Relaxed crystal structures

AsTeCl (C2/m), relaxed in rev-vdW-DF2:
{"group": "C2/m", "cell": {"a": 12.804, "b": 3.902, "c": 8.385, "beta": 129.81}, "sites": [["As", "4i", 0.117, 0, 0.2488], ["Te", "4i", 0.1908, 0, 0.6298], ["Cl", "4i", 0.4273, 0, 0.1494]]}

GaTeCl (Pnnm), relaxed in rev-vdW-DF2:
{"group": "Pnnm", "cell": {"a": 5.868, "b": 14.346, "c": 4.124}, "sites": [["Ga", "4g", 0.4934, 0.3119, 0], ["Te", "4g", 0.2688, 0.1509, 0], ["Cl", "4g", 0.2391, 0.4266, 0]]}

Rb2TeCl6 (Fm-3m), relaxed in rev-vdW-DF2:
{"group": "Fm-3m", "cell": {"a": 10.189}, "sites": [["Te", "4a", 0, 0, 0], ["Rb", "8c", 0.25, 0.25, 0.25], ["Cl", "24e", 0.2512, 0, 0]]}

AsCl5 (Pmmn), relaxed in rev-vdW-DF2:
{"group": "Pmmn", "origin": 2, "cell": {"a": 7.063, "b": 7.618, "c": 6.216}, "sites": [["As", "2a", 0.25, 0.25, 0.8318], ["Cl", "2a", 0.25, 0.25, 0.1809], ["Cl", "4f", 0.5128, 0.25, 0.6487], ["Cl", "4e", 0.25, 0.5468, 0.8332]]}

SbCl5 (Pmmn), relaxed in rev-vdW-DF2:
{"group": "Pmmn", "origin": 2, "cell": {"a": 7.289, "b": 7.934, "c": 6.474}, "sites": [["Sb", "2a", 0.25, 0.25, 0.8394], ["Cl", "2a", 0.25, 0.25, 0.1995], ["Cl", "4f", 0.5218, 0.25, 0.6491], ["Cl", "4e", 0.25, 0.5505, 0.8416]]}

TeCl6 (R-3), relaxed in rev-vdW-DF2:
{"group": "R-3", "cell": {"a": 6.244, "c": 16.93}, "sites": [["Te", "3a", 0, 0, 0], ["Cl", "18f", 0.3012, 0.3197, 0.0816]]}

AsBrCl4 (P-43m), relaxed in rev-vdW-DF2:
{"group": "P-43m", "cell": {"a": 5.898}, "sites": [["As", "1a", 0, 0, 0], ["Br", "1b", 0.5, 0.5, 0.5], ["Cl", "4e", 0.2139, 0.2139, 0.2139]]}

RbAsCl6 (R-3), relaxed in rev-vdW-DF2:
{"group": "R-3", "cell": {"a": 9.315, "c": 8.372}, "sites": [["As", "3a", 0, 0, 0], ["Rb", "3b", 0, 0, 0.5], ["Cl", "18f", 0.166, 0.2217, 0.1597]]}

AsBr5Cl4 (I-4), relaxed in rev-vdW-DF2:
{"group": "I-4", "cell": {"a": 8.592, "c": 8.668}, "sites": [["Br", "2a", 0, 0, 0], ["As", "2b", 0, 0, 0.5], ["Br", "8g", 0.3569, 0.0111, 0.0395], ["Cl", "8g", 0.1823, 0.076, 0.6451]]}

AsBrCl4 (F-43m), relaxed in rev-vdW-DF2:
{"group": "F-43m", "cell": {"a": 9.787}, "sites": [["As", "4a", 0, 0, 0], ["Br", "4b", 0.5, 0.5, 0.5], ["Cl", "16e", 0.1284, 0.1284, 0.1284]]}

(AsBr3)(BrCl)3 (R3), relaxed in rev-vdW-DF2:
{"group": "R3", "cell": {"a": 12.334, "c": 7.223}, "sites": [["As", "3a", 0, 0, 0], ["Br", "9b", 0.9619, 0.147, 0.8348], ["Br", "9b", 0.1871, 0.3536, 0.9789], ["Cl", "9b", 0.3654, 0.5185, 0.0782]]}
